Relaxed structures: amorphous Al36Hf36Ti28 oxide

A learned potential made each cell by melting and quenching, and DFT then relaxed it at 0 K.

A cell of the glass, with its volume free (Al12Hf13O64Ti10), relaxed in r2SCAN+rVV10:
99
Lattice="10.3242 0 0 0 10.3242 0 0 0 10.3242" pbc="T T T"
Ti 0.195 5.956 0.123
O 4.619 6.59 0.139
Hf 2.455 10.273 0.118
Al 9.22 3.184 0.233
O 0.951 1.463 0.255
Ti 6.691 5.474 0.31
Hf 9.77 10.23 0.29
Al 1.907 2.877 0.623
O 3.303 1.61 0.932
O 5.714 10.014 0.87
Ti 3.485 5.237 1.094
O 6.824 7.277 1.134
O 3.408 8.71 1.061
O 5.38 4.399 1.159
O 2.034 6.349 1.158
Ti 5.107 8.254 1.381
Hf 5.212 1.758 1.599
O 1.139 9.67 1.578
O 9.485 3.327 1.947
O 9.91 6.233 1.92
Ti 1.012 7.87 1.907
O 9.37 8.578 1.869
O 2.279 3.916 1.964
O 9.001 0.695 2.077
Al 8.264 7.153 2.217
O 6.881 2.618 2.361
O 7.692 5.35 2.427
Al 8.466 2.157 2.918
O 4.06 5.606 3.006
O 4.394 3.01 3.115
Al 9.448 4.794 3.069
Hf 6.009 4.366 3.224
O 5.114 8.242 3.276
Al 9.06 9.681 3.26
O 5.225 0.717 3.377
O 1.194 7.745 3.707
O 7.792 8.285 3.674
O 0.727 4.785 3.839
Hf 2.6 4.18 3.922
O 8.764 3.411 4.237
O 7.971 0.583 4.298
Hf 6.277 9.648 4.369
O 9.211 6.246 4.464
O 10.276 9.925 4.529
O 6.142 5.935 4.566
Hf 4.131 6.896 4.716
O 2.507 2.326 4.757
Hf 4.637 2.036 4.966
O 6.251 3.257 4.971
O 2.458 5.951 5.131
Al 0.657 6.215 5.055
Al 1.358 8.933 5.151
O 3.197 8.594 5.269
O 4.131 4.202 5.465
Hf 7.69 6.937 5.507
O 5.132 0.125 5.805
Ti 9.257 0.642 5.87
Ti 8.946 3.568 6.031
O 0.093 2.099 6.075
O 7.048 8.785 6.096
O 0.632 7.696 6.242
O 1.798 0.028 6.346
O 0.141 4.793 6.299
Al 1.866 1.862 6.356
Ti 5.57 4.746 6.416
O 7.628 5.046 6.505
O 5.236 6.74 6.533
O 8.079 2.02 6.642
O 3.679 1.696 6.906
Hf 3.617 9.773 6.974
O 9.275 9.728 7.095
O 8.48 7.219 7.502
O 5.863 3.248 7.559
O 1.939 3.073 7.773
O 4.204 5.02 7.947
Al 7.56 8.983 7.918
Ti 0.619 4.338 8.026
O 3.324 7.961 8.001
O 9.061 3.902 8.142
Al 8.155 5.592 8.248
Hf 0.073 8.194 8.209
O 6.894 0.332 8.299
Ti 4.694 6.933 8.446
Hf 4.033 3.085 8.459
O 0.751 6.076 8.512
Hf 7.329 2.267 8.613
O 5.873 8.49 8.711
O 6.484 5.777 8.831
O 3.875 0.053 8.942
O 1.015 9.794 9.054
O 8.745 9.01 9.344
Al 5.587 10.243 9.404
O 8.828 1.591 9.845
O 5.522 1.912 9.755
O 8.756 5.916 9.945
O 3.105 3.944 10.037
O 0.47 3.983 10.087
O 7.556 3.762 10.166
O 0.463 7.742 10.251

A cell of the glass, with its volume free (Al14Hf13O67Ti10), relaxed in r2SCAN+rVV10:
104
Lattice="10.5774 0 0 0 10.5774 0 0 0 10.5774" pbc="T T T"
O 3.071 9.574 0.04
Hf 3.048 1.42 0.147
Al 8.221 3.991 0.124
O 9.876 3.195 0.263
Ti 0.982 3.971 0.464
O 6.346 4.064 0.574
Ti 1.326 9.412 0.58
O 9.655 9.594 0.618
Hf 9.289 1.098 0.836
O 4.933 0.44 0.893
Ti 5.984 9.45 0.946
O 7.388 0.023 1.082
Hf 6.234 1.961 1.114
O 8.532 5.384 1.233
Al 6.988 6.27 1.242
O 2.616 3.209 1.32
Hf 4.217 4.658 1.354
O 3.397 6.496 1.59
O 7.339 7.998 1.623
O 2.705 0.746 2.022
Al 8.865 8.819 2.08
O 0.501 4.796 2.232
O 8.014 2.094 2.298
O 0.034 1.175 2.362
O 4.915 2.963 2.425
O 4.842 8.855 2.393
O 5.708 5.713 2.45
O 10.055 7.56 2.525
O 1.287 9.322 2.51
Al 9.664 5.83 2.56
Ti 4.285 7.207 2.999
Ti 3.336 9.943 3.108
Hf 3.019 2.303 3.322
O 9.005 10.094 3.348
O 3.26 4.629 3.366
Al 0.961 7.887 3.672
Ti 0.252 0.077 3.78
O 4.582 0.531 3.762
Al 1.484 4.691 3.762
O 2.885 8.163 3.783
O 1.22 2.874 3.914
O 8.522 5.781 3.914
Hf 8.223 1.562 4.228
O 6.512 2.643 4.407
Hf 5.282 4.432 4.376
O 0.793 6.243 4.355
O 2.262 0.44 4.492
O 5.072 6.776 4.645
Al 5.434 1.409 5.041
O 4.051 2.763 5.046
O 9.064 3.374 5.019
O 0.538 9.024 4.976
O 10.117 1.157 5.145
O 6.918 0.308 5.29
O 1.477 4.319 5.638
Ti 8.316 5.243 5.573
Ti 0.086 2.911 5.756
O 6.664 4.698 5.756
O 4.015 5.057 5.91
O 2.32 7.209 6.142
Al 2.924 0.574 6.161
Al 1.044 5.967 6.319
Hf 4.263 7.038 6.508
O 4.66 0.891 6.559
Al 1.273 8.712 6.604
O 1.928 1.972 6.739
O 9.988 5.15 6.739
Ti 3.052 3.817 6.76
O 7.957 6.695 6.873
O 2.875 9.548 6.88
O 5.469 8.609 7.249
Ti 6.703 10.492 7.2
O 0.219 7.445 7.337
O 7.264 1.619 7.524
O 10.044 2.561 7.557
O 4.584 3.314 7.745
O 0.501 10.025 7.721
O 2.198 5.115 7.771
O 5.526 6.038 7.82
Al 9.433 6.471 7.792
O 7.928 9.389 7.999
Al 4.727 1.644 8.323
Hf 0.851 1.358 8.49
Hf 6.831 7.501 8.497
Al 8.477 2.31 8.57
O 3.341 7.451 8.611
O 5.588 0.156 8.718
O 3.123 0.796 8.735
Hf 3.972 9.349 8.774
O 7.906 4.102 8.888
Hf 5.76 4.494 9.098
Hf 9.757 9.204 9.066
O 8.847 7.34 9.212
O 9.476 0.824 9.256
Al 2.626 5.987 9.266
O 1.738 2.802 9.651
O 0.823 8.295 9.917
O 4.842 2.43 10.024
O 3.97 5.044 9.967
O 5.66 8.615 9.963
O 6.547 6.231 10.096
O 1.22 5.499 10.226
O 7.75 2.177 10.326
O 1.052 0.556 10.47

A cell of the glass, with its volume free (Al12Hf13O64Ti10), relaxed in r2SCAN+rVV10:
99
Lattice="10.3421 0 0 0 10.3421 0 0 0 10.3421" pbc="T T T"
O 3.66 7.443 0.132
O 5.016 9.846 0.126
Al 0.576 1.9 0.207
O 1.338 6.079 0.17
O 2.317 2.313 0.34
O 8.385 10.213 0.336
O 7.551 2.869 0.517
O 5.699 5.478 0.745
Al 1.796 7.806 0.879
O 3.421 4.664 1.031
Ti 5.788 3.538 1.239
O 0.377 3.413 1.301
O 10.337 8.255 1.323
O 0.203 0.734 1.548
O 8.035 6.358 1.492
O 2.518 9.489 1.545
Al 2.154 3.554 1.743
Al 4.341 9.462 1.713
Hf 8.925 4.223 1.85
O 6.625 0.876 1.936
Hf 4.37 6.346 2.182
Hf 8.601 0.449 2.303
O 5.324 8.096 2.282
O 4.846 2.816 2.523
O 2.446 7.013 2.466
Ti 1.617 0.364 2.741
O 6.963 4.238 2.677
O 10.072 5.598 2.837
Ti 8.984 7.254 2.858
O 8.128 8.949 2.933
O 2.128 2.086 3.017
O 8.735 2.431 2.96
O 4.263 0.219 3.134
O 2.104 4.521 3.329
Al 5.649 1.359 3.385
Ti 1.303 6.188 3.806
O 9.947 0.501 3.966
O 5.064 5.752 3.963
O 0.191 7.835 4.002
O 7.796 6.741 4.121
Hf 6.671 8.454 4.417
O 1.984 9.946 4.408
Al 1.966 3.181 4.471
Ti 6.361 4.272 4.488
O 6.596 0.146 4.555
O 6.075 2.512 4.743
O 4.542 8.307 4.689
Al 3.733 9.827 4.696
Ti 9.162 2.291 4.764
O 0.358 2.948 5.1
O 8.174 3.999 5.097
Hf 0 9.394 5.321
O 0.4 5.577 5.388
O 2.617 6.536 5.361
O 3.052 3.103 5.737
O 8.43 8.86 5.737
O 4.395 0.553 5.907
Hf 4.543 6.647 5.943
O 8.487 1.346 6.236
O 5.497 4.828 6.181
Ti 9.071 5.21 6.28
O 6.148 7.97 6.425
Hf 6.465 0.941 6.576
Al 1.267 6.678 6.552
O 1.281 8.475 6.601
Al 3.742 1.949 6.731
O 0.534 0.556 6.796
O 7.647 6.053 6.848
O 5.36 2.44 7.341
O 9.885 6.869 7.266
Hf 7.965 7.909 7.508
O 3.573 8.985 7.681
Al 5.424 4.183 7.824
O 9.398 4.317 7.815
Ti 9.491 1.025 8.02
O 1.721 5.743 8
O 4.404 6.456 8.039
Hf 1.83 9.817 8.04
O 2.976 1.31 8.205
O 9.041 9.594 8.248
O 6.246 10.01 8.227
O 7.616 1.778 8.447
O 3.86 3.94 8.711
O 6.788 4.518 8.899
Hf 4.913 8.45 8.933
Al 8.254 3.42 9.149
Hf 10.289 5.903 9.064
O 6.632 7.428 9.165
O 9.792 2.435 9.302
O 0.554 0.39 9.427
Al 3.569 2.36 9.493
Hf 3.122 5.679 9.484
O 8.97 7.387 9.522
O 1.252 8.401 9.461
Hf 6.621 0.828 10.084
Ti 9.848 9.05 10.078
O 5.152 2.232 10.231
O 8.905 4.839 10.188
Ti 7.265 6.054 10.185

A cell of the glass, with its volume free (Al14Hf13O67Ti10), relaxed in r2SCAN+rVV10:
104
Lattice="10.4497 0 0 0 10.4497 0 0 0 10.4497" pbc="T T T"
Hf 6.288 1.502 0.178
O 0.083 10.345 0.229
O 2.003 4.137 0.298
O 1.673 7.934 0.426
O 6.915 10.06 0.597
O 9.649 2.518 0.691
Ti 2.913 2.608 1.029
Al 0.264 3.929 0.99
O 8.106 5.75 0.951
O 4.78 2.702 1.066
O 5.374 7.619 1.145
O 3.633 9.898 1.232
Ti 3.399 7.842 1.307
Al 0.07 1.132 1.524
O 8.87 8.837 1.487
Ti 6.256 6.063 1.626
Hf 0.402 8.611 1.917
O 1.178 2.562 2.007
O 3.314 6.216 2.022
Al 7.651 10.126 2.215
O 7.304 3.009 2.31
O 0.161 6.633 2.371
O 6.072 0.807 2.524
Al 8.934 5.96 2.529
O 1.101 0.084 2.632
O 9.05 0.826 2.614
O 9.846 4.357 2.648
O 5.406 4.865 2.778
Al 2.922 10.331 2.772
O 3.315 1.732 2.887
O 2.413 8.461 2.859
O 7.401 6.763 2.995
Hf 5.478 2.717 3.081
Hf 8.842 2.724 3.484
O 1.926 4.493 3.576
O 9.889 8.799 3.75
O 7.142 9.362 3.685
Hf 3.751 5.503 3.881
Ti 2.077 2.715 3.973
Al 0.561 5.671 3.961
O 4.047 9.874 4.056
Al 5.734 10.335 4.24
O 0.355 2.093 4.504
O 4.181 3.562 4.493
O 9.307 6.163 4.451
O 4.525 7.24 4.485
Hf 8.19 7.932 4.615
Al 3.006 8.349 4.6
O 1.801 6.759 4.818
O 5.937 1.616 4.909
O 7.874 3.781 4.905
Hf 10.262 10.396 4.883
O 1.722 9.627 5.094
O 8.609 1.292 5.196
O 0.305 4.593 5.692
O 2.378 2.485 5.799
O 5.936 9.419 5.836
O 7.179 6.714 5.941
Ti 7.272 2.245 6.131
O 3.522 5.396 6.147
O 9.242 8.921 6.072
Hf 8.578 5.155 6.315
Hf 5.315 7.465 6.439
O 3.453 8.394 6.44
Hf 3.955 3.532 6.649
O 0.758 0.604 6.827
Hf 0.495 2.712 6.772
Hf 1.524 6.038 6.769
Ti 2.374 9.908 6.824
O 5.998 3.637 6.934
O 3.819 0.595 6.985
O 8.911 3.215 7.246
O 9.917 6.445 7.155
O 6.931 1.037 7.436
Ti 5.52 10.39 7.428
O 1.259 8.124 7.484
Al 9.922 8.214 7.594
O 1.807 4.027 7.696
O 5.315 6.245 8.05
O 5.708 8.707 8.12
O 7.749 5.314 8.281
O 9.609 9.793 8.362
O 0.168 2.09 8.736
O 4.189 3.914 8.711
Al 6.003 4.544 8.7
O 2.312 6.25 8.721
Al 0.482 0.359 8.925
O 2.101 9.907 8.869
Al 2.081 7.962 9.143
Al 2.627 4.6 9.174
O 5.026 0.591 9.372
Ti 8.866 2.748 9.394
O 9.787 7.591 9.431
O 6.958 3.186 9.587
Ti 8.724 6.083 9.647
Ti 5.558 7.38 9.569
O 8.216 1.087 9.708
O 7.367 7.691 9.678
O 3.809 8.306 9.73
O 9.899 4.65 9.947
Hf 8.541 9.361 10.025
Al 3.521 10.3 9.985
O 2.596 1.428 10.291
O 5.788 5.548 10.294

A cell of the glass, with its volume free (Al12Hf13O64Ti10), relaxed in r2SCAN+rVV10:
99
Lattice="10.4259 0 0 0 10.4259 0 0 0 10.4259" pbc="T T T"
Hf 2.734 3.424 0.329
O 1.8 9.102 0.288
Al 1.265 0.274 0.742
O 8.319 0.879 0.736
Hf 0.364 7.474 0.823
O 5.127 9.759 0.782
O 9.497 8.961 0.966
O 2.541 1.47 1.143
Al 7.691 2.479 1.066
O 8.889 3.794 1.242
O 1.18 4.111 1.318
Hf 4.844 5.877 1.258
O 6.515 7.247 1.347
O 4.16 3.901 1.697
O 1.955 7.089 1.927
Ti 5.719 8.769 2.085
Al 8.905 10.255 2.117
O 0.307 0.372 2.211
Al 10.197 4.4 2.284
O 6.734 2.754 2.503
O 9.922 6.179 2.457
O 4.353 7.507 2.508
O 7.277 9.646 2.634
Al 3.094 1.158 2.802
O 5.893 5.219 2.852
O 2.879 9.874 3.057
Al 5.145 3.548 3.183
Ti 2.656 8.102 3.249
O 8.748 1.193 3.355
O 4.606 1.701 3.521
O 10.058 3.274 3.743
Ti 0.181 1.413 3.766
O 1.997 2.121 3.833
O 7.594 7.275 3.842
Ti 9.575 7.09 4.087
Hf 7.929 2.812 4.226
Al 6.85 5.737 4.204
O 0.98 7.708 4.231
O 9.261 9.027 4.157
O 3.87 4.381 4.34
Al 7.407 8.976 4.292
O 5.554 9.357 4.399
O 8.411 4.915 4.501
Al 5.295 0.708 4.787
O 6.114 3.659 4.844
O 0.971 5.243 4.98
Hf 2.215 3.659 5.148
O 3.336 7.885 5.092
O 0.074 0.656 5.33
O 6.932 1.137 5.311
O 6.07 6.142 5.738
Al 4.464 8.947 5.881
O 9.419 6.865 5.971
Ti 4.913 4.415 6.098
Hf 1.735 6.954 6.054
O 7.603 8.874 6.072
O 4.343 0.279 6.214
O 8.464 2.923 6.245
Hf 9.743 4.622 6.174
Hf 9.614 9.509 6.24
O 3.625 2.95 6.437
O 0.716 3.124 6.587
O 3.23 5.49 6.574
O 0.914 8.71 6.743
Al 6.788 7.43 6.751
Ti 7.383 1.601 7.065
O 5.323 8.284 7.282
O 1.835 0.647 7.479
O 5.945 2.618 7.486
O 0.614 5.817 7.464
O 9.173 0.786 7.607
O 2.846 7.779 7.804
O 5.314 4.937 7.916
Hf 3.735 1.628 7.973
Ti 0.618 1.903 8.038
O 8.851 4.878 7.992
O 7.526 6.879 8.216
O 9.326 8.714 8.187
Ti 9.664 6.79 8.257
O 6.825 0.311 8.479
Hf 3.869 6.229 8.469
Hf 1.776 9.268 8.642
O 2.148 2.632 8.903
O 3.686 10.202 8.904
Al 5.891 3.682 9.091
Hf 5.471 9.317 9.238
O 10.121 2.978 9.331
O 0.697 7.427 9.299
Hf 8.681 10.181 9.452
O 0.364 0.416 9.601
O 4.509 2.699 9.584
O 7.419 2.959 9.737
Ti 8.93 4.151 9.711
O 5.058 7.332 9.715
O 7.32 8.746 9.951
O 3.319 5.347 10.145
Ti 7.215 6.839 10.065
O 9.089 6.215 10.165
O 6.289 5.134 10.302

A cell of the glass, with its volume free (Al14Hf13O67Ti10), relaxed in r2SCAN+rVV10:
104
Lattice="10.5449 0 0 0 10.5449 0 0 0 10.5449" pbc="T T T"
O 9.795 2.053 0.182
O 2.213 2.753 0.429
Al 3.68 1.869 0.584
O 7.928 7.325 0.582
Ti 8.368 1.06 0.72
Ti 9.346 3.884 0.741
O 0.097 8.285 0.822
Hf 4.572 9.424 0.781
Ti 1.423 9.57 0.818
O 6.671 10.005 0.997
O 4.994 2.878 1.102
O 9.919 5.744 1.1
O 4.703 7.413 1.107
Hf 1.64 4.566 1.261
O 3.343 0.447 1.49
O 7.684 3.233 1.46
O 3.75 5.192 1.523
O 2.681 8.678 2.132
O 1.009 0.17 2.244
O 10.521 3.567 2.216
Hf 9.092 7.416 2.352
Al 4.366 3.808 2.556
O 8.824 9.43 2.576
O 8.525 1.222 2.677
O 1.62 6.07 2.737
O 2.59 3.397 2.848
Hf 3.497 6.921 2.764
O 4.951 9.709 2.813
Hf 6.924 10.051 3.099
Al 7.397 2.688 3.226
O 7.224 7.784 3.266
O 5.946 3.77 3.422
Hf 2.984 10.44 3.424
O 0.101 8.167 3.49
Hf 10.206 10.436 3.685
Al 10.307 3.369 3.938
O 6.531 1.326 4.043
O 9.303 6.12 3.972
O 3.794 1.538 4.164
O 3.904 4.937 4.207
O 4.862 7.365 4.233
O 8.571 3.561 4.333
Ti 0.688 6.672 4.336
Al 2.443 3.948 4.545
O 0.261 1.857 4.702
O 0.784 4.627 4.704
O 2.426 7.395 4.722
O 1.407 9.978 4.701
Ti 6.618 7.546 4.947
Al 5.42 4.448 4.985
O 6.542 9.579 5.098
Al 8.432 5.136 5.159
O 3.947 9.784 5.247
O 6.729 5.603 5.273
Hf 5.131 1.046 5.525
O 9.217 10.395 5.499
Ti 3.865 8.063 5.717
O 2.36 2.974 6.045
O 8.106 7.887 6.028
O 5.107 3.132 6.11
O 0.284 7.658 6.078
Al 1.295 9.104 6.225
Ti 0.918 1.883 6.549
Ti 7.894 9.828 6.471
O 5.436 7.804 6.65
O 9.03 5.351 6.801
O 3.44 5.45 6.912
O 6.764 0.701 7.133
O 1.139 0.081 7.16
O 2.714 8.525 7.256
O 4.192 0.885 7.409
O 10.135 2.695 7.461
Hf 9.442 7.331 7.525
Hf 3.642 3.594 7.703
O 0.946 5.126 7.8
O 8.635 9.181 8.112
Ti 9.978 4.401 8.238
O 2.042 2.152 8.39
Hf 2.416 6.463 8.425
Al 5.58 7.778 8.353
Hf 2.669 10.516 8.59
Ti 5.731 1.177 8.652
O 7.154 7.126 8.707
O 0.645 7.694 8.682
O 5.401 2.97 8.807
O 4.278 7.019 9.136
O 9.391 6.178 9.231
O 5.78 9.341 9.214
O 3.455 4.707 9.373
O 8.16 4.156 9.725
O 4.258 0.759 9.859
Al 0.925 2.175 9.904
Al 7.644 5.924 9.922
O 1.218 0.384 9.995
O 7.004 1.608 10.048
O 0.302 3.971 9.998
Hf 7.659 8.947 9.988
O 2.861 9.115 10.101
Al 0.172 6.876 10.283
Al 6.432 3.379 10.471
O 6.092 5.179 10.491
Al 4.457 5.864 10.514
O 1.796 6.194 10.46
O 9.071 10.22 10.473
